Relaxed structures from a DFT study of a vacancy of N in Si2N2O (Cmc21)

They can include metastable forms and reference structures, such as a clean host or a free molecule. Learned potentials proposed many of the starting structures, and made any amorphous part.

A periodic cell (N63O32Si64, charge +2, net moment 1 μB), relaxed in HSE06:
159
Lattice="4.4423 8.2515 -9.7118 -4.4423 -8.2515 -9.7118 -13.327 -2.7505 0" pbc="T T T"
N -1.987 -0.679 -18.693
Si -1.621 -0.869 -17.039
Si -7.293 -0.839 -16.976
Si -10.369 -0.694 -17.015
O -13.356 -4.088 -16.918
O -8.896 -1.198 -16.693
N -1.922 0.648 -16.281
N -6.391 -2.077 -16.218
N -2.527 -2.08 -16.24
N -6.947 0.676 -16.236
Si -10.465 -4.681 -14.56
Si -7.313 -4.673 -14.564
Si -2.874 -1.922 -14.564
Si -7.301 0.837 -14.561
Si -1.561 0.813 -14.613
Si -11.713 -1.871 -14.491
Si -6.011 -1.915 -14.544
Si -10.443 0.88 -14.535
O 0.049 1.168 -14.537
O -8.897 -4.358 -14.362
O -4.44 -1.588 -14.303
O -8.875 1.176 -14.333
N -10.847 -6.174 -13.794
N -11.357 -3.4 -13.838
N -6.406 -3.421 -13.8
N -2.499 -3.428 -13.808
N -6.929 -0.659 -13.786
N -1.908 -0.684 -13.834
N -10.797 -0.644 -13.786
N -6.38 2.074 -13.81
N -2.444 2.057 -13.823
Si -1.554 -0.838 -12.153
Si -5.983 1.924 -12.154
Si -2.84 1.907 -12.152
Si -10.453 -6.339 -12.123
Si -7.311 -6.322 -12.137
Si -11.733 -3.578 -12.135
Si -6.022 -3.566 -12.129
Si -2.881 -3.574 -12.139
Si -10.43 -0.808 -12.097
Si -7.288 -0.796 -12.11
Si -1.576 4.676 -12.142
Si 1.557 4.689 -12.134
O -8.882 -6.659 -11.898
O -13.303 -3.898 -11.934
O -4.451 -3.882 -11.89
O -8.861 -1.095 -11.857
O -4.417 1.592 -11.911
O -0.007 4.361 -11.891
N -15.295 -7.575 -11.371
N -11.391 -7.573 -11.368
N -10.817 -4.819 -11.385
N -6.946 -4.808 -11.381
N -11.354 -2.071 -11.39
N -2.481 -2.07 -11.386
N -6.383 -2.048 -11.367
N -10.851 0.693 -11.377
N -1.923 0.667 -11.394
N -6.351 3.441 -11.408
N -2.478 3.416 -11.392
N 1.936 6.191 -11.385
N -6.915 0.725 -11.331
Si -5.946 3.638 -9.784
Si -16.226 -10.167 -9.697
Si -14.917 -7.401 -9.715
Si -11.767 -7.428 -9.697
Si -6.033 -7.419 -9.716
Si -10.451 -4.679 -9.705
Si -7.315 -4.657 -9.711
Si -11.736 -1.936 -9.709
Si -6.004 -1.892 -9.699
Si -2.865 -1.907 -9.716
Si -10.515 0.835 -9.7
Si -1.538 0.808 -9.724
Si -7.386 0.864 -9.686
Si -2.807 3.551 -9.718
Si -1.596 6.326 -9.708
Si 1.529 6.332 -9.725
O -8.885 -4.354 -9.458
O -4.433 -1.579 -9.461
O 0.025 1.134 -9.491
O -8.942 1.179 -9.454
O -4.401 3.798 -9.454
O -0.032 6.67 -9.476
O -13.347 -7.129 -9.434
O -4.457 -7.134 -9.424
N -10.838 -6.187 -8.951
N -6.934 -6.167 -8.962
N -11.369 -3.437 -8.953
N -10.837 -0.68 -8.955
N -1.926 -0.686 -8.954
N -2.426 2.062 -8.96
N -6.908 4.825 -8.986
N 1.898 4.827 -8.952
N -15.303 -8.928 -8.918
N -11.415 -8.945 -8.94
N -6.406 -3.398 -8.949
N -2.509 -3.422 -8.95
N -6.898 -0.605 -8.93
N -1.953 4.82 -8.944
N -6.665 2.285 -8.79
Si -7.46 3.826 -7.742
Si -10.448 -6.335 -7.281
Si -7.312 -6.341 -7.298
Si -11.743 -3.586 -7.279
Si -6.03 -3.582 -7.281
Si -2.907 -3.541 -7.287
Si -10.463 -0.828 -7.282
Si -7.313 -0.841 -7.267
Si -1.549 -0.832 -7.281
Si -2.81 1.909 -7.3
Si -1.583 4.666 -7.271
Si 1.541 4.659 -7.276
O -4.396 1.52 -7.174
Si -5.949 1.838 -7.209
O -8.885 -1.137 -7.058
O -8.878 -6.679 -7.044
O -13.312 -3.922 -7.037
O -4.455 -3.905 -7.037
O -0.021 4.329 -7.019
N -15.293 -7.548 -6.502
N -10.813 -4.826 -6.524
N -6.934 -4.84 -6.531
N -11.375 -2.075 -6.525
N -6.398 -2.08 -6.518
N -2.495 -2.062 -6.521
N -6.915 0.648 -6.486
N -10.839 0.68 -6.529
N -1.917 0.676 -6.52
N -6.389 3.364 -6.513
N -2.514 3.421 -6.53
Si -10.44 -4.669 -4.854
Si -7.296 -4.683 -4.858
Si -11.75 -1.92 -4.855
Si -10.466 0.829 -4.855
Si -6.019 -1.922 -4.846
Si -2.878 -1.898 -4.849
Si -7.324 0.818 -4.82
Si -1.559 0.834 -4.844
O -8.866 -4.378 -4.598
O -4.449 -1.583 -4.617
O -8.892 1.158 -4.625
O 0.01 1.151 -4.596
N -11.365 -3.425 -4.096
N -6.382 -3.435 -4.102
N -2.507 -3.412 -4.093
N -10.831 -0.677 -4.093
N -6.949 -0.687 -4.079
N -1.94 -0.674 -4.093
N -2.496 2.074 -4.099
Si -11.759 -3.568 -2.434
Si -10.465 -0.825 -2.422
Si -7.328 -0.833 -2.41
Si -1.567 -0.823 -2.422
O -13.32 -3.913 -2.171
O -8.899 -1.145 -2.16
N -6.414 -2.082 -1.662
N -1.931 0.692 -1.677
N -11.386 -2.067 -1.649

A periodic cell (N63O32Si64, charge +1), relaxed in HSE06:
159
Lattice="4.4423 8.2515 -9.7118 -4.4423 -8.2515 -9.7118 -13.327 -2.7505 0" pbc="T T T"
N -1.953 -0.685 -18.672
Si -11.767 -3.582 -17.002
Si -10.475 -0.85 -16.995
Si -7.296 -0.8 -17
Si -1.583 -0.831 -16.998
O -13.332 -3.888 -16.756
O -8.911 -0.977 -16.709
N -6.444 -2.079 -16.24
N -2.497 -2.074 -16.241
N -11.403 -2.044 -16.233
N -6.889 0.687 -16.25
N -1.95 0.675 -16.238
Si -10.457 -4.677 -14.568
Si -7.315 -4.676 -14.567
Si -11.782 -1.937 -14.553
Si -6.039 -1.919 -14.571
Si -2.889 -1.926 -14.572
Si -10.499 0.826 -14.613
Si -7.318 0.837 -14.599
Si -1.593 0.819 -14.563
O -8.929 1.158 -14.534
O -8.887 -4.354 -14.333
O -4.464 -1.602 -14.35
O -0.018 1.137 -14.319
N -10.837 -6.181 -13.815
N -11.38 -3.431 -13.814
N -6.404 -3.425 -13.81
N -2.504 -3.429 -13.811
N -10.857 -0.668 -13.847
N -6.963 -0.665 -13.822
N -1.97 -0.686 -13.805
N -6.444 2.085 -13.808
N -2.501 2.067 -13.809
Si -10.465 -0.823 -12.153
Si -10.455 -6.328 -12.144
Si -7.314 -6.327 -12.138
Si -11.76 -3.581 -12.14
Si -6.019 -3.576 -12.14
Si -2.876 -3.581 -12.14
Si -7.318 -0.824 -12.143
Si -1.58 -0.833 -12.137
Si -6.034 1.926 -12.142
Si -2.885 1.916 -12.14
Si -1.585 4.667 -12.141
Si 1.559 4.665 -12.142
O -8.885 -6.646 -11.901
O -13.332 -3.896 -11.906
O -4.447 -3.893 -11.896
O -8.895 -1.146 -11.936
O -4.461 1.601 -11.918
O -0.009 4.345 -11.91
N -15.281 -7.574 -11.375
N -11.375 -7.573 -11.387
N -10.83 -4.818 -11.389
N -6.934 -4.821 -11.382
N -11.387 -2.063 -11.4
N -6.394 -2.065 -11.382
N -2.484 -2.086 -11.366
N -10.833 0.681 -11.397
N -6.951 0.682 -11.385
N -1.966 0.671 -11.379
N -6.395 3.436 -11.381
N -2.504 3.423 -11.383
N 1.943 6.174 -11.396
Si -16.214 -10.172 -9.711
Si -14.88 -7.418 -9.72
Si -11.74 -7.421 -9.718
Si -6.023 -7.427 -9.712
Si -10.446 -4.667 -9.72
Si -7.305 -4.674 -9.71
Si -11.755 -1.919 -9.72
Si -6.008 -1.926 -9.71
Si -2.858 -1.923 -9.7
Si -10.46 0.827 -9.717
Si -7.316 0.828 -9.71
Si -1.574 0.828 -9.713
Si -6.015 3.58 -9.712
Si -2.875 3.572 -9.711
Si -1.577 6.321 -9.716
Si 1.564 6.325 -9.719
O -13.316 -7.108 -9.465
O -4.45 -7.1 -9.462
O -8.875 -4.343 -9.472
O -4.43 -1.632 -9.453
O -8.889 1.143 -9.474
O -0.002 1.144 -9.48
O -4.445 3.898 -9.465
O -0.007 6.649 -9.48
N -11.392 -8.938 -8.96
N -10.819 -6.177 -8.964
N -6.932 -6.18 -8.954
N -11.373 -3.426 -8.965
N -10.832 -0.68 -8.963
N -6.925 -0.679 -8.957
N -6.402 2.078 -8.954
N -2.498 2.064 -8.953
N -1.954 4.817 -8.958
N 1.939 4.818 -8.964
N -15.3 -8.904 -8.924
N -6.364 -3.441 -8.949
N -2.459 -3.44 -8.918
N -1.941 -0.684 -8.948
N -6.927 4.837 -8.95
Si -10.434 -6.312 -7.294
Si -7.301 -6.328 -7.284
Si -11.739 -3.57 -7.291
Si -6.003 -3.592 -7.276
Si -2.876 -3.577 -7.27
Si -10.449 -0.825 -7.29
Si -7.303 -0.83 -7.286
Si -1.548 -0.827 -7.285
Si -6.02 1.927 -7.285
Si -2.876 1.916 -7.283
Si -1.584 4.669 -7.286
Si 1.566 4.673 -7.289
O -8.87 -6.635 -7.044
O -4.41 -3.968 -7
O -13.311 -3.898 -7.043
O -8.876 -1.149 -7.05
O -4.449 1.608 -7.043
O -0.01 4.374 -7.041
N -10.825 -4.814 -6.532
N -6.924 -4.825 -6.521
N -11.371 -2.066 -6.531
N -6.364 -2.076 -6.535
N -2.447 -2.11 -6.512
N -10.836 0.681 -6.533
N -6.936 0.68 -6.529
N -1.966 0.659 -6.522
N -6.394 3.443 -6.529
N -2.492 3.42 -6.525
Si -10.468 -4.667 -4.856
Si -7.318 -4.678 -4.852
Si -11.755 -1.916 -4.862
Si -6.016 -1.924 -4.856
Si -10.462 0.833 -4.86
Si -7.318 0.827 -4.859
Si -1.573 0.828 -4.854
Si -2.869 -1.914 -4.845
O -8.892 -4.372 -4.612
O -4.439 -1.602 -4.633
O -8.889 1.148 -4.618
O -0.002 1.15 -4.629
N -11.379 -3.419 -4.097
N -6.396 -3.431 -4.102
N -2.514 -3.444 -4.123
N -10.839 -0.673 -4.099
N -6.938 -0.681 -4.104
N -1.94 -0.684 -4.097
N -2.495 2.069 -4.098
Si -11.755 -3.571 -2.426
Si -10.457 -0.825 -2.433
Si -7.313 -0.829 -2.431
Si -1.571 -0.827 -2.423
O -13.326 -3.891 -2.181
O -8.887 -1.139 -2.186
N -11.376 -2.062 -1.661
N -6.398 -2.076 -1.674
N -1.952 0.678 -1.671

A periodic cell (N63O32Si64, net moment 1 μB), relaxed in HSE06:
159
Lattice="4.4423 8.2515 -9.7118 -4.4423 -8.2515 -9.7118 -13.327 -2.7505 0" pbc="T T T"
N -1.95 -0.681 -18.667
Si -11.781 -3.622 -17.002
Si -7.239 -0.857 -17.029
Si -1.595 -0.843 -16.991
Si -10.352 -0.943 -16.927
O -13.352 -3.928 -16.754
O -8.781 -1.323 -16.823
N -6.298 -2.065 -16.253
N -6.927 0.664 -16.284
N -11.39 -2.124 -16.238
N -2.516 -2.085 -16.226
N -1.975 0.661 -16.234
Si -10.59 0.851 -14.831
Si -10.462 -4.677 -14.572
Si -7.317 -4.652 -14.569
Si -11.783 -1.941 -14.58
Si -6.009 -1.907 -14.569
Si -7.386 0.826 -14.635
Si -1.6 0.806 -14.562
O -8.983 1.132 -14.616
Si -2.879 -1.939 -14.546
O -8.892 -4.346 -14.338
O -4.443 -1.603 -14.278
O -0.027 1.11 -14.347
N -10.92 -0.622 -13.898
N -10.828 -6.184 -13.814
N -11.381 -3.432 -13.813
N -6.401 -3.41 -13.81
N -2.49 -3.44 -13.781
N -6.969 -0.665 -13.846
N -1.963 -0.696 -13.789
N -6.49 2.071 -13.828
N -2.502 2.062 -13.812
Si -10.489 -0.786 -12.22
Si -7.334 -0.826 -12.168
Si -6.053 1.916 -12.166
Si -1.572 4.665 -12.153
Si 1.579 4.683 -12.179
Si -10.453 -6.319 -12.143
Si -7.308 -6.315 -12.133
Si -11.755 -3.564 -12.142
Si -6.02 -3.566 -12.139
Si -2.866 -3.586 -12.103
Si -1.58 -0.837 -12.116
Si -2.892 1.918 -12.146
O -8.917 -1.132 -11.996
O -8.881 -6.637 -11.9
O -13.327 -3.88 -11.889
O -4.448 -3.879 -11.889
O -4.473 1.607 -11.949
O 0.004 4.358 -11.927
N -11.374 -7.565 -11.392
N -10.829 -4.807 -11.39
N -6.936 -4.81 -11.376
N -6.409 -2.06 -11.385
N -11.382 -2.041 -11.418
N -10.833 0.695 -11.408
N -6.954 0.671 -11.395
N -1.98 0.674 -11.377
N -6.403 3.421 -11.39
N -2.499 3.425 -11.391
N 1.959 6.185 -11.399
N -15.297 -7.583 -11.316
N -2.463 -2.096 -11.328
Si -16.192 -10.176 -9.674
Si -11.734 -7.424 -9.719
Si -6.01 -7.421 -9.701
Si -10.453 -4.658 -9.719
Si -7.309 -4.67 -9.704
Si -11.755 -1.905 -9.738
Si -6.002 -1.931 -9.713
Si -2.839 -1.946 -9.651
Si -10.451 0.825 -9.733
Si -7.305 0.815 -9.719
Si -1.58 0.839 -9.714
Si -6.017 3.566 -9.72
Si -2.872 3.586 -9.719
Si -1.55 6.319 -9.736
Si 1.591 6.32 -9.725
Si -14.889 -7.441 -9.64
O -8.881 -4.34 -9.469
O -4.424 -1.652 -9.461
O -8.877 1.129 -9.484
O -0.004 1.158 -9.499
O -4.447 3.901 -9.485
O 0.019 6.625 -9.492
O -13.308 -7.138 -9.445
O -4.438 -7.101 -9.449
N -11.324 -8.927 -8.982
N -10.826 -6.167 -8.971
N -6.938 -6.18 -8.95
N -11.382 -3.413 -8.969
N -10.836 -0.673 -8.963
N -6.916 -0.685 -8.957
N -6.383 2.057 -8.961
N -2.495 2.084 -8.954
N -6.947 4.799 -8.953
N -1.944 4.824 -8.964
N 1.975 4.822 -8.958
N -15.263 -8.946 -8.875
N -6.374 -3.438 -8.947
N -1.948 -0.659 -8.938
N -2.427 -3.435 -8.827
Si -10.46 -6.322 -7.301
Si -7.318 -6.333 -7.282
Si -11.76 -3.563 -7.293
Si -5.997 -3.591 -7.273
Si -10.449 -0.826 -7.29
Si -7.3 -0.839 -7.287
Si -1.571 -0.775 -7.27
Si -6.009 1.908 -7.287
Si -2.867 1.949 -7.282
Si -1.545 4.668 -7.295
Si 1.584 4.658 -7.288
Si -2.849 -3.539 -7.133
O -8.876 -1.157 -7.063
O 0.018 4.298 -7.075
O -8.891 -6.636 -7.046
O -13.332 -3.878 -7.039
O -4.424 -3.933 -6.996
O -4.434 1.606 -7.042
N -10.854 -4.821 -6.539
N -6.937 -4.828 -6.526
N -11.37 -2.065 -6.523
N -6.375 -2.078 -6.527
N -2.546 -1.962 -6.507
N -10.818 0.675 -6.518
N -6.929 0.667 -6.528
N -1.92 0.734 -6.52
N -6.403 3.407 -6.528
N -2.501 3.458 -6.529
Si -10.492 -4.681 -4.863
Si -7.329 -4.686 -4.859
Si -7.313 0.827 -4.858
Si -11.743 -1.911 -4.847
Si -6.025 -1.923 -4.85
Si -2.888 -1.871 -4.826
Si -10.451 0.828 -4.842
Si -1.559 0.863 -4.845
O -8.91 -4.402 -4.621
O -4.465 -1.574 -4.576
O -8.881 1.162 -4.616
O 0.015 1.169 -4.602
N -11.375 -3.418 -4.091
N -6.411 -3.436 -4.108
N -2.498 -3.404 -4.138
N -10.823 -0.674 -4.072
N -6.961 -0.685 -4.104
N -1.952 -0.637 -4.085
N -2.486 2.099 -4.092
Si -11.752 -3.569 -2.418
Si -10.458 -0.822 -2.394
Si -7.314 -0.825 -2.428
Si -1.568 -0.808 -2.422
O -13.325 -3.878 -2.184
O -8.884 -1.132 -2.16
N -6.387 -2.075 -1.689
N -1.943 0.695 -1.661
N -11.366 -2.072 -1.638

A periodic cell (N63O32Si64, charge -1), relaxed in HSE06:
159
Lattice="4.4423 8.2515 -9.7118 -4.4423 -8.2515 -9.7118 -13.327 -2.7505 0" pbc="T T T"
N -1.965 -0.698 -18.643
Si -10.503 -0.776 -17.098
Si -11.758 -3.565 -16.992
Si -7.345 -0.825 -17.033
Si -1.584 -0.834 -16.968
O -8.925 -1.127 -16.86
O -13.332 -3.877 -16.733
N -11.376 -2.044 -16.269
N -6.952 0.668 -16.254
N -6.418 -2.058 -16.246
N -2.471 -2.087 -16.183
N -1.981 0.682 -16.237
Si -10.463 -4.66 -14.569
Si -7.315 -4.671 -14.562
Si -11.755 -1.904 -14.596
Si -6.009 -1.929 -14.574
Si -10.453 0.823 -14.599
Si -7.306 0.815 -14.578
Si -1.581 0.847 -14.573
Si -2.844 -1.942 -14.5
O -0.003 1.164 -14.36
O -8.888 -4.347 -14.326
O -4.433 -1.64 -14.331
O -8.878 1.126 -14.344
N -10.836 -6.166 -13.824
N -11.388 -3.412 -13.818
N -6.395 -3.431 -13.809
N -10.84 -0.672 -13.815
N -6.923 -0.685 -13.813
N -1.958 -0.642 -13.799
N -6.38 2.053 -13.817
N -2.491 2.097 -13.813
N -2.432 -3.411 -13.677
Si -10.479 -6.335 -12.155
Si -1.533 4.669 -12.154
Si -7.328 -6.335 -12.142
Si -11.777 -3.566 -12.143
Si -6.009 -3.585 -12.134
Si -10.456 -0.829 -12.143
Si -7.307 -0.839 -12.143
Si -1.596 -0.758 -12.124
Si -6.007 1.902 -12.143
Si -2.863 1.963 -12.139
Si 1.589 4.654 -12.144
Si -2.848 -3.514 -11.952
O -8.904 -6.637 -11.905
O -13.351 -3.871 -11.898
O -4.448 -3.9 -11.878
O -8.883 -1.155 -11.919
O -4.429 1.607 -11.903
O 0.026 4.273 -11.943
N -11.388 -7.609 -11.441
N -10.874 -4.829 -11.39
N -6.951 -4.828 -11.39
N -11.373 -2.068 -11.369
N -6.393 -2.078 -11.379
N -2.612 -1.891 -11.377
N -10.819 0.672 -11.364
N -6.928 0.663 -11.383
N -1.899 0.767 -11.381
N -6.408 3.39 -11.378
N -2.507 3.474 -11.388
N 1.922 6.162 -11.365
Si -15.005 -7.495 -10.177
Si -11.851 -7.427 -9.789
O -13.428 -7.096 -9.758
Si -16.224 -10.202 -9.722
Si -6.046 -7.45 -9.71
Si -10.501 -4.685 -9.715
Si -7.334 -4.685 -9.721
Si -11.741 -1.911 -9.69
Si -6.021 -1.924 -9.706
Si -2.886 -1.891 -9.683
Si -10.45 0.824 -9.687
Si -7.31 0.822 -9.712
Si -1.558 0.865 -9.701
Si -6.025 3.571 -9.712
Si -2.878 3.604 -9.713
Si -1.557 6.348 -9.713
Si 1.567 6.307 -9.681
O -4.477 -7.162 -9.496
O -8.917 -4.404 -9.483
O -8.879 1.161 -9.471
O -4.454 3.903 -9.478
O -4.47 -1.571 -9.413
O 0.017 1.172 -9.446
O 0.006 6.644 -9.397
N -15.39 -8.879 -9.038
N -11.413 -8.918 -8.998
N -10.932 -6.189 -8.977
N -6.949 -6.19 -8.963
N -6.415 -3.439 -8.969
N -2.484 -3.423 -9.032
N -6.966 -0.689 -8.96
N -6.38 2.059 -8.955
N -1.959 4.844 -8.956
N -11.371 -3.416 -8.934
N -10.822 -0.674 -8.911
N -1.955 -0.632 -8.945
N -2.485 2.105 -8.948
N -6.951 4.801 -8.947
N 1.957 4.808 -8.912
Si -2.842 -3.574 -7.377
Si -10.499 -6.336 -7.314
Si -7.334 -6.328 -7.294
Si -11.746 -3.557 -7.255
Si -5.998 -3.587 -7.307
Si -7.312 -0.826 -7.283
Si -1.566 -0.809 -7.286
Si -6.011 1.93 -7.283
Si -2.863 1.936 -7.277
Si -1.58 4.688 -7.284
Si -10.458 -0.816 -7.225
Si 1.579 4.665 -7.229
O -8.916 -6.636 -7.094
O -4.426 -3.889 -7.083
O -13.32 -3.863 -7.037
O -8.88 -1.128 -7.011
O -4.437 1.617 -7.041
O -0.008 4.375 -7.032
N -15.279 -7.557 -6.554
N -6.38 -2.077 -6.552
N -2.468 -2.075 -6.553
N -10.848 -4.833 -6.53
N -6.934 -4.822 -6.54
N -11.353 -2.069 -6.464
N -6.932 0.686 -6.536
N -1.939 0.696 -6.516
N -6.393 3.439 -6.528
N -2.496 3.443 -6.522
N -10.859 0.669 -6.432
Si -10.46 -4.683 -4.86
Si -7.311 -4.657 -4.869
Si -5.979 -1.931 -4.891
Si -2.836 -1.94 -4.884
Si -7.297 0.823 -4.86
Si -11.722 -1.905 -4.771
Si -1.556 0.83 -4.844
O -4.408 -1.637 -4.65
Si -10.46 0.807 -4.736
O -8.887 -4.352 -4.64
O -8.866 1.108 -4.584
O 0.013 1.15 -4.584
N -11.389 -3.46 -4.088
N -6.378 -3.422 -4.112
N -2.455 -3.43 -4.098
N -6.851 -0.67 -4.135
N -1.946 -0.685 -4.102
N -2.497 2.068 -4.098
N -10.813 -0.684 -3.952
Si -7.234 -0.893 -2.477
Si -11.776 -3.623 -2.423
Si -1.595 -0.848 -2.425
O -8.725 -1.494 -2.348
O -13.355 -3.94 -2.188
Si -10.27 -0.93 -2.24
N -11.374 -2.154 -1.655
N -6.242 -2.059 -1.689
N -1.987 0.656 -1.67
